Relaxed structures from a DFT study of an adlayer of dmbd on Al-terminated RuAl(100)

They can include metastable forms and reference structures, such as a clean host or a free molecule. Learned potentials proposed many of the starting structures, and made any amorphous part.

A slab (Al72C12H20Ru54), relaxed in rev-vdW-DF2 with the first 72 atoms held:
158
Lattice="12.6974 0 0 0 12.6974 0 0 0 27.5" pbc="T T F"
Al 0 0 6
Al 4.233 0 6
Al 8.465 0 6
Al 2.116 2.116 6
Al 6.349 2.116 6
Al 10.581 2.116 6
Al 0 4.233 6
Al 4.233 4.233 6
Al 8.465 4.233 6
Al 2.116 6.349 6
Al 6.349 6.349 6
Al 10.581 6.349 6
Al 0 8.465 6
Al 4.233 8.465 6
Al 8.465 8.465 6
Al 2.116 10.581 6
Al 6.349 10.581 6
Al 10.581 10.581 6
Ru 2.116 0 7.496
Ru 6.349 0 7.496
Ru 10.581 0 7.496
Ru 0 2.116 7.496
Ru 4.233 2.116 7.496
Ru 8.465 2.116 7.496
Ru 2.116 4.233 7.496
Ru 6.349 4.233 7.496
Ru 10.581 4.233 7.496
Ru 0 6.349 7.496
Ru 4.233 6.349 7.496
Ru 8.465 6.349 7.496
Ru 2.116 8.465 7.496
Ru 6.349 8.465 7.496
Ru 10.581 8.465 7.496
Ru 0 10.581 7.496
Ru 4.233 10.581 7.496
Ru 8.465 10.581 7.496
Al 0 0 8.993
Al 4.233 0 8.993
Al 8.465 0 8.993
Al 2.116 2.116 8.993
Al 6.349 2.116 8.993
Al 10.581 2.116 8.993
Al 0 4.233 8.993
Al 4.233 4.233 8.993
Al 8.465 4.233 8.993
Al 2.116 6.349 8.993
Al 6.349 6.349 8.993
Al 10.581 6.349 8.993
Al 0 8.465 8.993
Al 4.233 8.465 8.993
Al 8.465 8.465 8.993
Al 2.116 10.581 8.993
Al 6.349 10.581 8.993
Al 10.581 10.581 8.993
Ru 2.116 0 10.489
Ru 6.349 0 10.489
Ru 10.581 0 10.489
Ru 0 2.116 10.489
Ru 4.233 2.116 10.489
Ru 8.465 2.116 10.489
Ru 2.116 4.233 10.489
Ru 6.349 4.233 10.489
Ru 10.581 4.233 10.489
Ru 0 6.349 10.489
Ru 4.233 6.349 10.489
Ru 8.465 6.349 10.489
Ru 2.116 8.465 10.489
Ru 6.349 8.465 10.489
Ru 10.581 8.465 10.489
Ru 0 10.581 10.489
Ru 4.233 10.581 10.489
Ru 8.465 10.581 10.489
Al 4.234 0.005 11.956
Al 8.463 0.005 11.956
Al 2.122 2.129 11.961
Al 6.349 2.108 11.961
Al 10.576 2.128 11.96
Al 0 4.225 11.963
Al 4.226 4.238 11.975
Al 8.471 4.238 11.974
Al 2.123 6.343 11.975
Al 10.575 6.343 11.975
Al 6.349 6.356 11.963
Al 0 8.473 11.961
Al 4.227 8.453 11.961
Al 8.47 8.453 11.961
Al 2.115 10.576 11.956
Al 6.349 10.592 11.953
Al 10.583 10.576 11.956
Al 0 12.687 11.953
Ru 2.114 -0.001 13.524
Ru 6.349 0.019 13.542
Ru 0 2.105 13.506
Ru 4.249 2.141 13.52
Ru 8.448 2.141 13.519
Ru 6.349 4.225 13.466
Ru 0 6.356 13.466
Ru 2.099 8.44 13.519
Ru 10.598 8.44 13.52
Ru 6.349 8.476 13.506
Ru 0 10.563 13.542
Ru 4.234 10.582 13.524
Ru 8.463 10.582 13.524
Ru 10.583 12.696 13.524
Ru 2.156 4.264 13.565
Ru 10.541 4.263 13.563
Ru 4.192 6.317 13.564
Ru 8.505 6.317 13.564
Al 0 4.246 14.711
Al 6.349 6.335 14.711
Al 4.23 0.026 14.756
Al 8.467 0.026 14.756
Al 2.131 2.141 14.752
Al 10.567 2.14 14.751
Al 4.218 8.441 14.752
Al 8.479 8.441 14.752
Al 2.119 10.556 14.756
Al 6.349 10.591 14.774
Al 10.579 10.555 14.756
Al 0 12.687 14.774
Al 6.349 2.16 14.882
Al 0 8.421 14.882
Al 4.304 4.223 15.031
Al 8.394 4.222 15.031
Al 2.045 6.36 15.032
Al 10.652 6.357 15.03
C 4.811 4.05 17.038
C 7.891 4.046 17.037
C 1.539 6.538 17.038
C 11.157 6.527 17.037
C 7.046 2.849 17.287
C 5.652 2.852 17.288
H 5.325 4.992 17.293
H 7.38 4.988 17.297
H 1.03 5.595 17.298
H 11.673 5.586 17.291
C 0.692 7.733 17.287
C 11.995 7.727 17.289
H 3.864 1.641 17.368
H 8.832 1.634 17.367
H 10.205 8.937 17.365
H 2.475 8.951 17.368
H 5.349 0.683 17.583
H 7.344 0.68 17.58
H 3.881 3.995 17.628
H 8.821 3.987 17.627
H 2.469 6.599 17.629
H 10.226 6.579 17.626
H 0.985 9.903 17.578
H 11.689 9.895 17.59
C 7.817 1.649 17.795
C 4.879 1.654 17.797
C 1.46 8.934 17.795
C 11.219 8.923 17.798
H 4.763 1.729 18.894
H 7.932 1.722 18.892
H 11.097 8.843 18.894
H 1.574 8.862 18.892

A slab (Al72C12H20Ru54), relaxed in rev-vdW-DF2 with the first 72 atoms held:
158
Lattice="12.6974 0 0 0 12.6974 0 0 0 27.5" pbc="T T F"
Al 0 0 6
Al 4.233 0 6
Al 8.465 0 6
Al 2.116 2.116 6
Al 6.349 2.116 6
Al 10.581 2.116 6
Al 0 4.233 6
Al 4.233 4.233 6
Al 8.465 4.233 6
Al 2.116 6.349 6
Al 6.349 6.349 6
Al 10.581 6.349 6
Al 0 8.465 6
Al 4.233 8.465 6
Al 8.465 8.465 6
Al 2.116 10.581 6
Al 6.349 10.581 6
Al 10.581 10.581 6
Ru 2.116 0 7.496
Ru 6.349 0 7.496
Ru 10.581 0 7.496
Ru 0 2.116 7.496
Ru 4.233 2.116 7.496
Ru 8.465 2.116 7.496
Ru 2.116 4.233 7.496
Ru 6.349 4.233 7.496
Ru 10.581 4.233 7.496
Ru 0 6.349 7.496
Ru 4.233 6.349 7.496
Ru 8.465 6.349 7.496
Ru 2.116 8.465 7.496
Ru 6.349 8.465 7.496
Ru 10.581 8.465 7.496
Ru 0 10.581 7.496
Ru 4.233 10.581 7.496
Ru 8.465 10.581 7.496
Al 0 0 8.993
Al 4.233 0 8.993
Al 8.465 0 8.993
Al 2.116 2.116 8.993
Al 6.349 2.116 8.993
Al 10.581 2.116 8.993
Al 0 4.233 8.993
Al 4.233 4.233 8.993
Al 8.465 4.233 8.993
Al 2.116 6.349 8.993
Al 6.349 6.349 8.993
Al 10.581 6.349 8.993
Al 0 8.465 8.993
Al 4.233 8.465 8.993
Al 8.465 8.465 8.993
Al 2.116 10.581 8.993
Al 6.349 10.581 8.993
Al 10.581 10.581 8.993
Ru 2.116 0 10.489
Ru 6.349 0 10.489
Ru 10.581 0 10.489
Ru 0 2.116 10.489
Ru 4.233 2.116 10.489
Ru 8.465 2.116 10.489
Ru 2.116 4.233 10.489
Ru 6.349 4.233 10.489
Ru 10.581 4.233 10.489
Ru 0 6.349 10.489
Ru 4.233 6.349 10.489
Ru 8.465 6.349 10.489
Ru 2.116 8.465 10.489
Ru 6.349 8.465 10.489
Ru 10.581 8.465 10.489
Ru 0 10.581 10.489
Ru 4.233 10.581 10.489
Ru 8.465 10.581 10.489
Al 4.24 0 11.943
Al 6.342 6.349 11.943
Al 8.477 0 11.974
Al 12.689 0 11.959
Al 2.116 2.127 11.971
Al 6.352 2.117 11.958
Al 10.579 2.117 11.965
Al 0.002 4.232 11.965
Al 4.229 4.232 11.958
Al 8.465 4.222 11.971
Al 2.104 6.349 11.974
Al 10.589 6.349 11.959
Al 0.002 8.466 11.965
Al 4.229 8.466 11.958
Al 8.465 8.476 11.971
Al 2.116 10.57 11.971
Al 6.352 10.581 11.958
Al 10.579 10.58 11.965
Ru 2.113 0 13.466
Ru 6.36 0 13.504
Ru 10.603 0 13.534
Ru 0.03 2.097 13.521
Ru 4.21 2.119 13.517
Ru 6.372 4.23 13.518
Ru 10.552 4.252 13.521
Ru 4.221 6.349 13.504
Ru 8.468 6.349 13.466
Ru 12.675 6.349 13.534
Ru 10.551 8.446 13.521
Ru 6.371 8.468 13.517
Ru 0.029 10.6 13.521
Ru 4.21 10.579 13.518
Ru 8.463 2.15 13.572
Ru 2.118 4.199 13.572
Ru 2.118 8.499 13.572
Ru 8.463 10.548 13.572
Al 4.223 0 14.714
Al 6.358 6.349 14.714
Al 8.481 0 14.764
Al 6.325 2.118 14.767
Al 10.608 2.135 14.75
Al 4.257 4.231 14.767
Al 12.671 4.214 14.75
Al 2.101 6.349 14.764
Al 4.257 8.467 14.767
Al 12.67 8.484 14.75
Al 6.324 10.58 14.767
Al 10.608 10.563 14.75
Al 0.048 0 14.882
Al 10.533 6.349 14.882
Al 2.116 2.044 15.018
Al 8.467 4.305 15.019
Al 8.464 8.393 15.017
Al 2.115 10.654 15.018
C 2.028 1.543 17.026
C 8.565 4.806 17.026
C 8.547 7.891 17.025
C 2.022 11.155 17.025
H 2.98 1.033 17.249
H 7.596 7.376 17.245
C 0.843 0.698 17.31
H 7.61 5.307 17.257
C 9.745 5.661 17.307
C 9.734 7.051 17.311
H 2.976 11.662 17.253
C 0.84 12.006 17.308
H 12.358 2.482 17.407
H 10.95 3.892 17.395
H 10.905 8.842 17.415
H 12.341 10.23 17.396
H 11.378 1.014 17.631
H 1.99 2.471 17.621
H 8.615 3.878 17.62
H 11.909 5.371 17.639
H 11.896 7.38 17.627
H 8.58 8.818 17.621
H 1.977 10.228 17.62
H 11.374 11.704 17.638
C 12.356 1.472 17.838
C 10.936 4.898 17.835
C 10.915 7.829 17.839
C 12.35 11.237 17.835
H 12.443 1.589 18.934
H 10.843 4.769 18.929
H 10.832 7.939 18.936
H 12.441 11.109 18.93

A slab (Al72C18H30Ru54), relaxed in rev-vdW-DF2 with the first 72 atoms held:
174
Lattice="12.6974 0 0 0 12.6974 0 0 0 27.5" pbc="T T F"
Al 0 0 6
Al 4.233 0 6
Al 8.465 0 6
Al 2.116 2.116 6
Al 6.349 2.116 6
Al 10.581 2.116 6
Al 0 4.233 6
Al 4.233 4.233 6
Al 8.465 4.233 6
Al 2.116 6.349 6
Al 6.349 6.349 6
Al 10.581 6.349 6
Al 0 8.465 6
Al 4.233 8.465 6
Al 8.465 8.465 6
Al 2.116 10.581 6
Al 6.349 10.581 6
Al 10.581 10.581 6
Ru 2.116 0 7.496
Ru 6.349 0 7.496
Ru 10.581 0 7.496
Ru 0 2.116 7.496
Ru 4.233 2.116 7.496
Ru 8.465 2.116 7.496
Ru 2.116 4.233 7.496
Ru 6.349 4.233 7.496
Ru 10.581 4.233 7.496
Ru 0 6.349 7.496
Ru 4.233 6.349 7.496
Ru 8.465 6.349 7.496
Ru 2.116 8.465 7.496
Ru 6.349 8.465 7.496
Ru 10.581 8.465 7.496
Ru 0 10.581 7.496
Ru 4.233 10.581 7.496
Ru 8.465 10.581 7.496
Al 0 0 8.993
Al 4.233 0 8.993
Al 8.465 0 8.993
Al 2.116 2.116 8.993
Al 6.349 2.116 8.993
Al 10.581 2.116 8.993
Al 0 4.233 8.993
Al 4.233 4.233 8.993
Al 8.465 4.233 8.993
Al 2.116 6.349 8.993
Al 6.349 6.349 8.993
Al 10.581 6.349 8.993
Al 0 8.465 8.993
Al 4.233 8.465 8.993
Al 8.465 8.465 8.993
Al 2.116 10.581 8.993
Al 6.349 10.581 8.993
Al 10.581 10.581 8.993
Ru 2.116 0 10.489
Ru 6.349 0 10.489
Ru 10.581 0 10.489
Ru 0 2.116 10.489
Ru 4.233 2.116 10.489
Ru 8.465 2.116 10.489
Ru 2.116 4.233 10.489
Ru 6.349 4.233 10.489
Ru 10.581 4.233 10.489
Ru 0 6.349 10.489
Ru 4.233 6.349 10.489
Ru 8.465 6.349 10.489
Ru 2.116 8.465 10.489
Ru 6.349 8.465 10.489
Ru 10.581 8.465 10.489
Ru 0 10.581 10.489
Ru 4.233 10.581 10.489
Ru 8.465 10.581 10.489
Al 4.228 4.223 11.944
Al 0.013 0.003 11.969
Al 8.472 -0.001 11.977
Al 2.099 2.13 11.97
Al 6.35 2.113 11.953
Al 10.585 2.118 11.974
Al 8.475 4.242 11.956
Al 12.692 4.23 11.968
Al 2.103 6.339 11.971
Al 6.354 6.354 11.965
Al 10.578 6.354 11.988
Al 4.234 8.479 11.963
Al 8.468 8.459 11.966
Al 12.689 8.472 11.97
Al 2.106 10.568 11.957
Al 6.348 10.579 11.963
Al 10.58 10.583 11.972
Al 4.254 12.682 11.972
Ru 2.141 0.007 13.458
Ru 10.635 0.009 13.515
Ru 4.219 2.084 13.493
Ru 8.485 2.107 13.49
Ru 12.672 2.083 13.54
Ru 2.109 4.239 13.523
Ru 10.579 4.201 13.541
Ru 6.352 4.267 13.497
Ru 4.224 6.355 13.467
Ru 2.128 8.429 13.502
Ru 6.328 8.432 13.522
Ru 4.233 10.58 13.537
Ru 8.489 10.599 13.502
Ru 6.344 12.696 13.546
Ru 0.024 6.351 13.555
Ru 8.424 6.352 13.564
Ru 10.579 8.51 13.558
Ru 12.648 10.632 13.55
Al 6.351 2.139 14.714
Al 4.232 4.218 14.695
Al 2.095 10.572 14.7
Al 6.367 10.56 14.739
Al 0.002 4.203 14.767
Al 8.456 4.211 14.762
Al 10.577 6.352 14.754
Al 0.019 8.499 14.761
Al 8.444 8.491 14.764
Al 8.497 0.012 14.851
Al 2.117 2.099 14.859
Al 4.219 8.441 14.877
Al 0.124 0.032 15.035
Al 10.552 2.051 15.023
Al 2.172 6.339 15.005
Al 6.252 6.35 15.027
Al 4.208 12.693 14.989
Al 10.547 10.681 15.052
C 0.819 0.216 16.995
C 3.855 0.156 17.03
C 10.227 1.639 17.036
C 5.674 6.43 17.022
C 2.591 6.48 17.021
C 10.285 11.23 17.044
C 9.044 0.771 17.241
C 1.677 1.425 17.224
H 12.659 2.747 17.236
H 5.139 5.484 17.213
H 1.38 11.979 17.175
C 9.075 12.075 17.244
C 3.067 1.367 17.299
H 7.786 2.529 17.302
H 4.874 2.553 17.304
H 3.086 5.534 17.293
C 4.838 7.629 17.302
C 3.448 7.654 17.305
H 1.709 8.941 17.339
H 7.923 10.274 17.318
H 11.211 11.746 17.329
H 3.325 11.927 17.298
H 6.86 1.012 17.436
H 11.142 1.158 17.398
H 6.903 11.726 17.444
H 6.655 8.749 17.46
H 4.817 0.184 17.565
H 10.098 2.595 17.571
H 3.41 3.517 17.615
H 1.642 6.549 17.578
H 5.217 9.783 17.61
H 0.003 0.23 17.736
C 7.805 1.504 17.707
H 1.468 3.575 17.688
H 6.576 6.442 17.658
H 3.221 9.811 17.701
H 10.203 10.312 17.651
C 7.876 11.294 17.72
C 3.881 2.54 17.783
C 0.922 2.626 17.761
C 5.629 8.792 17.849
C 2.695 8.856 17.827
H 7.822 1.596 18.809
H 0.676 2.462 18.827
H 7.896 11.207 18.823
H 4.052 2.442 18.871
H 2.502 8.726 18.909
H 5.697 8.718 18.95

A slab (Al72C18H30Ru54), relaxed in rev-vdW-DF2 with the first 72 atoms held:
174
Lattice="12.6974 0 0 0 12.6974 0 0 0 27.5" pbc="T T F"
Al 0 0 6
Al 4.233 0 6
Al 8.465 0 6
Al 2.116 2.116 6
Al 6.349 2.116 6
Al 10.581 2.116 6
Al 0 4.233 6
Al 4.233 4.233 6
Al 8.465 4.233 6
Al 2.116 6.349 6
Al 6.349 6.349 6
Al 10.581 6.349 6
Al 0 8.465 6
Al 4.233 8.465 6
Al 8.465 8.465 6
Al 2.116 10.581 6
Al 6.349 10.581 6
Al 10.581 10.581 6
Ru 2.116 0 7.496
Ru 6.349 0 7.496
Ru 10.581 0 7.496
Ru 0 2.116 7.496
Ru 4.233 2.116 7.496
Ru 8.465 2.116 7.496
Ru 2.116 4.233 7.496
Ru 6.349 4.233 7.496
Ru 10.581 4.233 7.496
Ru 0 6.349 7.496
Ru 4.233 6.349 7.496
Ru 8.465 6.349 7.496
Ru 2.116 8.465 7.496
Ru 6.349 8.465 7.496
Ru 10.581 8.465 7.496
Ru 0 10.581 7.496
Ru 4.233 10.581 7.496
Ru 8.465 10.581 7.496
Al 0 0 8.993
Al 4.233 0 8.993
Al 8.465 0 8.993
Al 2.116 2.116 8.993
Al 6.349 2.116 8.993
Al 10.581 2.116 8.993
Al 0 4.233 8.993
Al 4.233 4.233 8.993
Al 8.465 4.233 8.993
Al 2.116 6.349 8.993
Al 6.349 6.349 8.993
Al 10.581 6.349 8.993
Al 0 8.465 8.993
Al 4.233 8.465 8.993
Al 8.465 8.465 8.993
Al 2.116 10.581 8.993
Al 6.349 10.581 8.993
Al 10.581 10.581 8.993
Ru 2.116 0 10.489
Ru 6.349 0 10.489
Ru 10.581 0 10.489
Ru 0 2.116 10.489
Ru 4.233 2.116 10.489
Ru 8.465 2.116 10.489
Ru 2.116 4.233 10.489
Ru 6.349 4.233 10.489
Ru 10.581 4.233 10.489
Ru 0 6.349 10.489
Ru 4.233 6.349 10.489
Ru 8.465 6.349 10.489
Ru 2.116 8.465 10.489
Ru 6.349 8.465 10.489
Ru 10.581 8.465 10.489
Ru 0 10.581 10.489
Ru 4.233 10.581 10.489
Ru 8.465 10.581 10.489
Al 2.117 2.13 11.957
Al 6.35 2.111 11.956
Al 10.58 2.116 11.958
Al 4.231 4.228 11.959
Al 8.465 4.218 11.963
Al 12.696 4.233 11.963
Al 2.104 6.338 11.962
Al 6.338 6.366 11.95
Al 10.594 6.366 11.972
Al 4.243 8.475 11.965
Al 8.466 8.457 11.972
Al 12.686 8.47 11.97
Al 2.117 10.569 11.959
Al 6.353 10.587 11.973
Al 10.577 10.583 11.978
Al 4.24 12.689 11.968
Al 8.467 12.694 11.995
Al 12.695 12.689 11.967
Ru 2.122 0.004 13.454
Ru 0.023 2.086 13.509
Ru 4.214 2.087 13.511
Ru 8.463 2.135 13.531
Ru 6.368 4.236 13.51
Ru 10.554 4.253 13.516
Ru 8.47 6.333 13.458
Ru 4.221 6.351 13.517
Ru 12.675 6.351 13.549
Ru 2.116 8.455 13.514
Ru 6.386 8.519 13.549
Ru 10.545 8.498 13.549
Ru 8.466 10.541 13.508
Ru 12.651 10.609 13.549
Ru 6.325 12.678 13.517
Ru 10.613 12.681 13.516
Ru 2.116 4.213 13.554
Ru 4.282 10.605 13.552
Al 6.337 2.098 14.733
Al 10.594 2.11 14.723
Al 4.259 4.207 14.748
Al 12.666 4.202 14.746
Al 6.364 6.374 14.709
Al 2.117 10.595 14.699
Al 2.101 6.339 14.78
Al 4.26 8.489 14.765
Al 12.667 8.494 14.762
Al 8.471 12.686 14.825
Al 2.12 2.061 14.881
Al 10.53 6.365 14.878
Al 8.462 4.265 14.994
Al 8.476 8.38 15.021
Al 10.497 10.639 15.041
Al 0.066 12.695 15.005
Al 4.186 12.692 14.998
Al 6.441 10.646 15.054
C 0.651 0.069 17.001
C 3.672 0.061 17.01
H 10.858 0.844 17.032
H 6.142 0.886 17.002
C 8.527 4.691 17.028
C 8.59 7.736 16.993
C 6.936 10.995 17.05
C 10.028 11.019 17.04
H 1.205 11.824 17.147
H 7.581 5.215 17.236
H 7.648 7.186 17.165
H 3.113 11.822 17.167
C 7.78 12.208 17.238
C 9.173 12.222 17.221
C 1.479 1.266 17.289
C 2.867 1.261 17.306
H 4.631 2.516 17.327
H 12.428 2.499 17.279
C 9.725 5.494 17.324
C 9.783 6.881 17.259
H 11.123 8.584 17.278
H 7.447 10.083 17.382
H 9.521 10.12 17.405
H 9.38 1.703 17.51
H 10.82 3.659 17.48
C 9.934 0.765 17.624
H 8.537 3.75 17.599
H 11.875 5.089 17.565
H 5.999 11.09 17.623
H 10.971 11.136 17.598
H 4.557 0.026 17.654
H 12.489 0.042 17.685
C 7.012 0.738 17.662
H 7.588 1.669 17.671
H 1.188 3.408 17.724
H 3.147 3.406 17.727
H 8.593 8.574 17.707
C 0.687 2.434 17.815
C 3.655 2.438 17.833
C 10.887 4.692 17.844
H 11.924 7.069 17.752
C 10.981 7.629 17.807
H 6.604 0.584 18.678
H 10.248 0.684 18.682
H 0.447 2.277 18.883
H 3.865 2.288 18.908
H 10.85 4.65 18.949
H 10.804 7.881 18.869

A slab (Al72C18H30Ru54), relaxed in rev-vdW-DF2 with the first 72 atoms held:
174
Lattice="12.6974 0 0 0 12.6974 0 0 0 27.5" pbc="T T F"
Al 0 0 6
Al 4.233 0 6
Al 8.465 0 6
Al 2.116 2.116 6
Al 6.349 2.116 6
Al 10.581 2.116 6
Al 0 4.233 6
Al 4.233 4.233 6
Al 8.465 4.233 6
Al 2.116 6.349 6
Al 6.349 6.349 6
Al 10.581 6.349 6
Al 0 8.465 6
Al 4.233 8.465 6
Al 8.465 8.465 6
Al 2.116 10.581 6
Al 6.349 10.581 6
Al 10.581 10.581 6
Ru 2.116 0 7.496
Ru 6.349 0 7.496
Ru 10.581 0 7.496
Ru 0 2.116 7.496
Ru 4.233 2.116 7.496
Ru 8.465 2.116 7.496
Ru 2.116 4.233 7.496
Ru 6.349 4.233 7.496
Ru 10.581 4.233 7.496
Ru 0 6.349 7.496
Ru 4.233 6.349 7.496
Ru 8.465 6.349 7.496
Ru 2.116 8.465 7.496
Ru 6.349 8.465 7.496
Ru 10.581 8.465 7.496
Ru 0 10.581 7.496
Ru 4.233 10.581 7.496
Ru 8.465 10.581 7.496
Al 0 0 8.993
Al 4.233 0 8.993
Al 8.465 0 8.993
Al 2.116 2.116 8.993
Al 6.349 2.116 8.993
Al 10.581 2.116 8.993
Al 0 4.233 8.993
Al 4.233 4.233 8.993
Al 8.465 4.233 8.993
Al 2.116 6.349 8.993
Al 6.349 6.349 8.993
Al 10.581 6.349 8.993
Al 0 8.465 8.993
Al 4.233 8.465 8.993
Al 8.465 8.465 8.993
Al 2.116 10.581 8.993
Al 6.349 10.581 8.993
Al 10.581 10.581 8.993
Ru 2.116 0 10.489
Ru 6.349 0 10.489
Ru 10.581 0 10.489
Ru 0 2.116 10.489
Ru 4.233 2.116 10.489
Ru 8.465 2.116 10.489
Ru 2.116 4.233 10.489
Ru 6.349 4.233 10.489
Ru 10.581 4.233 10.489
Ru 0 6.349 10.489
Ru 4.233 6.349 10.489
Ru 8.465 6.349 10.489
Ru 2.116 8.465 10.489
Ru 6.349 8.465 10.489
Ru 10.581 8.465 10.489
Ru 0 10.581 10.489
Ru 4.233 10.581 10.489
Ru 8.465 10.581 10.489
Al 6.349 10.587 11.934
Al 4.236 0.026 11.985
Al 8.469 0.015 11.974
Al 2.135 2.114 11.971
Al 6.349 2.115 11.972
Al 10.566 2.114 11.966
Al 0.004 4.23 11.955
Al 4.22 4.232 11.99
Al 8.465 4.228 11.973
Al 2.124 6.349 11.959
Al 6.349 6.339 11.957
Al 10.576 6.352 11.957
Al 4.229 8.449 11.971
Al 8.464 8.455 11.969
Al 12.693 8.475 11.965
Al 2.09 10.583 11.967
Al 10.607 10.578 11.969
Al 0.003 12.69 11.966
Ru 4.216 10.578 13.434
Ru 8.482 10.581 13.439
Ru 6.358 0.036 13.504
Ru 0.001 2.119 13.507
Ru 2.141 4.231 13.539
Ru 6.317 4.202 13.483
Ru 10.576 4.233 13.54
Ru 12.694 6.345 13.498
Ru 4.238 6.363 13.536
Ru 8.467 6.38 13.533
Ru 2.136 8.483 13.522
Ru 6.338 8.454 13.494
Ru 10.553 8.481 13.541
Ru 2.146 12.681 13.53
Ru 10.56 12.677 13.527
Ru 4.277 2.121 13.578
Ru 8.433 2.085 13.565
Ru 0 10.582 13.568
Al 6.346 10.598 14.643
Al 0.004 0.008 14.753
Al 2.147 2.1 14.761
Al 10.56 2.094 14.76
Al 0.02 4.233 14.768
Al 8.406 4.241 14.759
Al 6.354 6.322 14.752
Al 2.123 6.367 14.754
Al 10.576 6.367 14.772
Al 0 8.457 14.751
Al 2.165 10.58 14.894
Al 10.537 10.579 14.9
Al 4.257 4.264 15.038
Al 4.25 8.522 14.994
Al 8.412 8.533 14.98
Al 4.278 12.636 14.981
Al 8.447 12.618 15.008
Al 6.357 2.103 15.059
C 4.109 9.004 16.996
C 8.391 9.031 16.994
C 4.28 12.071 16.982
C 8.599 12.095 17
C 6.322 2.237 17.11
C 4.431 4.424 17.081
H 5.209 11.496 17.129
H 5.88 6.784 17.164
H 7.466 9.61 17.151
H 1.537 8.294 17.325
H 5.08 9.448 17.279
C 9.614 9.777 17.324
C 2.97 9.92 17.284
C 9.728 11.164 17.29
C 3.062 11.309 17.3
H 7.622 11.665 17.28
H 11.184 0.073 17.35
H 5.286 2.016 17.405
H 8.838 3.079 17.394
H 3.791 5.265 17.4
H 2.048 0.507 17.48
H 6.972 1.457 17.532
H 3.997 3.495 17.494
C 6.741 3.595 17.517
C 5.842 4.634 17.502
H 10.605 7.87 17.512
H 4.336 0.28 17.603
H 8.733 0.32 17.591
H 3.986 8.076 17.578
H 8.328 8.102 17.581
H 11.729 9.236 17.576
H 0.94 11.824 17.564
C 1.943 12.169 17.842
C 6.187 6.033 17.926
C 10.724 8.906 17.864
C 1.771 9.223 17.876
H 0.87 9.845 17.904
C 10.926 11.849 17.902
C 8.165 3.709 18.006
H 8.569 4.732 18.006
H 11.817 11.215 17.954
H 7.253 6.19 18.132
H 5.618 6.321 18.83
H 2 8.923 18.915
H 1.992 12.202 18.945
H 10.679 12.16 18.934
H 8.249 3.317 19.037
H 10.685 8.885 18.969
